Relaxed structures: P42/mnm IrO2(101) on P63/mmc Be(10-10)

2 cells of IrO2(101) on 6 of Be(10-10), with [010] along [1-210]; the film is strained by +1.2% and −2.1% in the plane and +0.3% along its normal. The learned potential PET-MAD placed the film on the substrate, for up to three pairs of terminations. DFT then relaxed up to 6 Å on each side of the interface, with the rest of the substrate held and the rest of the film rigid, and the same atoms of each slab alone.

The interface (72 Be, 20 Ir and 40 O atoms), relaxed in r2SCAN+rVV10:
132
Lattice="4.5228 0 0 0 10.7226 0 0 0 38.4" pbc="T T F"
Be 1.124 2.684 7.605
Be 3.386 2.684 7.605
Be 1.124 6.259 7.605
Be 3.386 6.259 7.605
Be 1.124 9.833 7.605
Be 3.386 9.833 7.605
Be 2.257 0.896 8.151
Be 4.519 0.896 8.151
Be 2.257 4.471 8.151
Be 4.519 4.471 8.151
Be 2.257 8.045 8.151
Be 4.519 8.045 8.151
Be 2.26 2.681 9.508
Be 4.521 2.681 9.508
Be 2.26 6.255 9.508
Be 4.521 6.255 9.508
Be 2.26 9.829 9.508
Be 4.521 9.829 9.508
Be 1.132 0.894 10.104
Be 3.393 0.894 10.104
Be 1.132 4.468 10.104
Be 3.393 4.468 10.104
Be 1.132 8.042 10.104
Be 3.393 8.042 10.104
Be 1.13 2.681 11.436
Be 3.392 2.681 11.436
Be 1.13 6.255 11.436
Be 3.392 6.255 11.436
Be 1.13 9.829 11.436
Be 3.392 9.829 11.436
Be 0 0.894 12.052
Be 2.261 0.894 12.052
Be 0 4.468 12.052
Be 2.261 4.468 12.052
Be 0 8.042 12.052
Be 2.261 8.042 12.052
Be 0 2.681 13.358
Be 2.261 2.681 13.358
Be 0 6.255 13.358
Be 2.261 6.255 13.358
Be 0 9.829 13.358
Be 2.261 9.829 13.358
Be 3.378 0.891 13.947
Be 1.135 0.89 13.957
Be 1.139 4.468 13.986
Be 3.404 4.46 13.967
Be 1.117 8.04 14.006
Be 3.395 8.066 14.02
Be 1.166 2.704 15.288
Be 3.415 2.658 15.302
Be 3.415 6.243 15.254
Be 1.12 9.807 15.334
Be 1.136 6.243 15.364
Be 3.356 9.889 15.449
Be 0.027 0.899 15.768
Be 2.144 0.926 15.887
Be 4.517 4.406 15.937
Be 2.319 4.48 15.879
Be 2.274 8.027 15.923
Be 4.462 8.073 15.986
Be 2.385 2.73 17.197
Be 4.453 6.143 17.166
Be 2.391 6.183 17.207
Be 0.109 2.59 17.259
Be 3.376 0.912 17.436
Be 0.069 9.997 17.355
Be 2.318 9.816 17.558
Be 1.208 4.471 17.699
Be 1.161 7.807 17.717
Be 3.406 4.408 17.899
Be 3.405 7.972 18.111
O 1.104 10.262 18.634
O 0.504 2.03 18.69
Be 1.795 1.028 18.872
O 0.207 7.716 18.95
O 1.208 5.107 19.072
Ir 3.998 0.465 19.532
Ir 1.898 3.295 19.588
Ir 4.007 5.939 19.612
Ir 1.853 8.613 19.658
O 2.446 1.442 20.288
O 3.32 4.291 20.447
O 2.555 6.975 20.477
O 3.296 9.607 20.461
O 0.347 0.384 21.501
O 0.991 3.064 21.475
O 0.319 5.786 21.515
O 1.001 8.466 21.579
Ir 1.775 1.427 22.261
Ir 4.08 4.119 22.264
Ir 1.783 6.804 22.283
Ir 4.058 9.488 22.288
O 3.245 2.489 23.035
O 2.623 5.17 23.049
O 3.224 7.859 23.068
O 2.613 10.543 23.054
O 0.987 1.263 24.076
O 0.363 3.924 24.066
O 0.968 6.605 24.075
O 0.348 9.301 24.081
Ir 4.056 2.304 24.851
Ir 1.796 4.986 24.852
Ir 4.056 7.665 24.851
Ir 1.796 10.347 24.852
O 3.224 0.685 25.64
O 2.627 3.366 25.639
O 3.224 6.047 25.64
O 2.627 8.727 25.639
O 0.36 2.105 26.653
O 0.968 4.786 26.654
O 0.36 7.467 26.653
O 0.968 10.148 26.654
Ir 4.075 0.478 27.449
Ir 4.075 5.839 27.449
Ir 1.775 3.159 27.451
Ir 1.775 8.521 27.451
O 2.596 1.512 28.188
O 3.257 4.191 28.187
O 2.596 6.873 28.188
O 3.257 9.553 28.187
O 0.38 0.233 29.252
O 0.944 2.913 29.252
O 0.38 5.594 29.252
O 0.944 8.274 29.252
Ir 1.907 1.262 30.008
Ir 3.942 3.944 30.008
Ir 1.907 6.623 30.008
Ir 3.942 9.306 30.008
O 3.217 2.396 30.801
O 2.631 5.076 30.805
O 3.217 7.758 30.801
O 2.631 10.438 30.805

The strained slab of P42/mnm IrO2(101) alone (20 Ir and 40 O atoms), relaxed in r2SCAN+rVV10:
60
Lattice="4.5228 0 0 0 10.7226 0 0 0 25.6" pbc="T T F"
O 0.41 2.191 6.893
O 0.949 4.873 6.892
O 0.41 7.553 6.893
O 0.949 10.234 6.893
Ir 4.17 0.666 7.656
Ir 1.712 3.347 7.656
Ir 4.17 6.027 7.656
Ir 1.711 8.708 7.656
O 2.671 1.712 8.405
O 3.211 4.391 8.405
O 2.671 7.072 8.405
O 3.21 9.753 8.405
O 0.369 0.396 9.463
O 0.99 3.077 9.462
O 0.37 5.758 9.463
O 0.99 8.438 9.462
Ir 1.831 1.459 10.205
Ir 4.051 4.139 10.205
Ir 1.832 6.82 10.205
Ir 4.051 9.5 10.205
O 3.237 2.525 11.012
O 2.646 5.206 11.012
O 3.237 7.886 11.012
O 2.646 10.568 11.012
O 0.978 1.256 12.011
O 0.383 3.936 12.011
O 0.978 6.617 12.011
O 0.383 9.297 12.011
Ir 4.072 2.32 12.799
Ir 1.812 5.002 12.799
Ir 4.072 7.681 12.799
Ir 1.812 10.363 12.799
O 3.24 0.702 13.588
O 2.642 3.382 13.586
O 3.24 6.063 13.588
O 2.642 8.743 13.586
O 0.376 2.122 14.601
O 0.984 4.802 14.602
O 0.376 7.483 14.601
O 0.984 10.164 14.602
Ir 4.091 0.494 15.397
Ir 1.791 3.175 15.398
Ir 4.091 5.855 15.397
Ir 1.791 8.537 15.398
O 2.612 1.528 16.136
O 3.272 4.207 16.135
O 2.612 6.889 16.136
O 3.272 9.569 16.135
O 0.396 0.249 17.2
O 0.959 2.929 17.199
O 0.396 5.61 17.2
O 0.959 8.291 17.199
Ir 1.923 1.278 17.956
Ir 3.958 3.961 17.956
Ir 1.923 6.639 17.956
Ir 3.958 9.322 17.956
O 3.232 2.413 18.749
O 3.232 7.774 18.749
O 2.646 5.093 18.753
O 2.646 10.454 18.753
